Relaxed surfaces of LaSn3 (Pm-3m)

Miller indices refer to the conventional cell with roughly a = 4.8 Å. A slab's termination, or an adsorbate's site, needn't be the most stable one. Unless it was free, the lattice is the bulk crystal's, which may come from another functional.

A (100) slab (4 La and 12 Sn atoms), relaxed in RPBE:
16
Lattice="4.8648 0 0 0 9.7297 0 0 0 25.3697" pbc="T T F"
Sn 0 7.435 7.753
Sn 2.432 9.446 7.826
Sn 2.432 7.275 10.006
Sn 2.432 2.461 10.328
La 0 0.107 10.373
La 0 4.879 10.404
Sn 0 7.335 12.641
Sn 2.432 9.71 12.635
Sn 0 2.47 12.729
Sn 2.432 4.845 12.735
La 0 0.014 14.966
La 0 4.972 14.996
Sn 2.432 7.326 15.042
Sn 2.432 2.41 15.364
Sn 2.432 4.581 17.543
Sn 0 2.57 17.617

A (100) slab with O added as an adsorbate (8 La, 1 O and 24 Sn atoms), relaxed in RPBE with the first 20 atoms held:
33
Lattice="9.7297 0 0 0 9.7297 0 0 0 25.3697" pbc="T T F"
Sn 0 7.435 6.503
Sn 4.865 7.435 6.503
Sn 2.432 9.446 6.576
Sn 7.297 9.446 6.576
Sn 2.432 7.275 8.756
Sn 7.297 7.275 8.756
La 0 0.107 9.123
La 4.865 0.107 9.123
Sn 2.432 2.461 9.078
Sn 7.297 2.461 9.078
La 0 4.879 9.154
La 4.865 4.879 9.154
Sn 0 7.335 11.391
Sn 4.865 7.335 11.391
Sn 2.432 9.71 11.385
Sn 7.297 9.71 11.385
Sn 0 2.47 11.479
Sn 4.865 2.47 11.479
Sn 2.432 4.845 11.485
Sn 7.297 4.845 11.485
Sn 7.437 2.451 13.514
Sn 2.606 7.329 13.467
Sn 7.049 7.355 13.511
La 4.851 0.111 13.722
La 4.881 4.85 13.842
Sn 2.295 2.507 14.07
La 9.727 9.401 14.138
La 9.654 5.627 14.563
O 9.66 7.617 15.345
Sn 7.087 3.659 16.181
Sn 4.363 2.181 16.439
Sn 0.223 2.367 16.447
Sn 2.447 4.423 16.604

A (100) slab with O added as an adsorbate (8 La, 1 O and 24 Sn atoms), relaxed in RPBE with the first 20 atoms held:
33
Lattice="9.7297 0 0 0 9.7297 0 0 0 25.3697" pbc="T T F"
Sn 0 7.435 6.503
Sn 4.865 7.435 6.503
Sn 2.432 9.446 6.576
Sn 7.297 9.446 6.576
Sn 2.432 7.275 8.756
Sn 7.297 7.275 8.756
La 0 0.107 9.123
La 4.865 0.107 9.123
Sn 2.432 2.461 9.078
Sn 7.297 2.461 9.078
La 0 4.879 9.154
La 4.865 4.879 9.154
Sn 0 7.335 11.391
Sn 4.865 7.335 11.391
Sn 2.432 9.71 11.385
Sn 7.297 9.71 11.385
Sn 0 2.47 11.479
Sn 4.865 2.47 11.479
Sn 2.432 4.845 11.485
Sn 7.297 4.845 11.485
Sn 7.329 2.428 13.529
Sn 2.453 7.315 13.633
Sn 7.291 7.341 13.642
La 0.004 0.001 13.694
La 4.915 4.91 13.847
La 9.719 4.993 13.81
Sn 2.339 2.48 13.859
La 4.841 0.077 14.102
O 4.899 0.7 16.076
Sn 7.507 3.846 16.105
Sn 0.405 2.299 16.349
Sn 2.613 4.312 16.261
Sn 4.97 2.425 17.23

A (100) slab (8 La and 24 Sn atoms), relaxed in RPBE with the first 20 atoms held:
32
Lattice="9.7297 0 0 0 9.7297 0 0 0 25.3697" pbc="T T F"
Sn 0 7.435 6.503
Sn 4.865 7.435 6.503
Sn 2.432 9.446 6.576
Sn 7.297 9.446 6.576
Sn 2.432 7.275 8.756
Sn 7.297 7.275 8.756
La 0 0.107 9.123
La 4.865 0.107 9.123
Sn 2.432 2.461 9.078
Sn 7.297 2.461 9.078
La 0 4.879 9.154
La 4.865 4.879 9.154
Sn 0 7.335 11.391
Sn 4.865 7.335 11.391
Sn 2.432 9.71 11.385
Sn 7.297 9.71 11.385
Sn 0 2.47 11.479
Sn 4.865 2.47 11.479
Sn 2.432 4.845 11.485
Sn 7.297 4.845 11.485
La 0.002 0.012 13.719
La 4.865 0.013 13.718
La 0.001 4.983 13.753
La 4.866 4.983 13.755
Sn 2.432 7.329 13.779
Sn 7.298 7.33 13.775
Sn 2.439 2.425 14.104
Sn 7.298 2.422 14.119
Sn 2.41 4.556 16.305
Sn 7.273 4.56 16.314
Sn 4.844 2.551 16.366
Sn 9.696 2.553 16.366
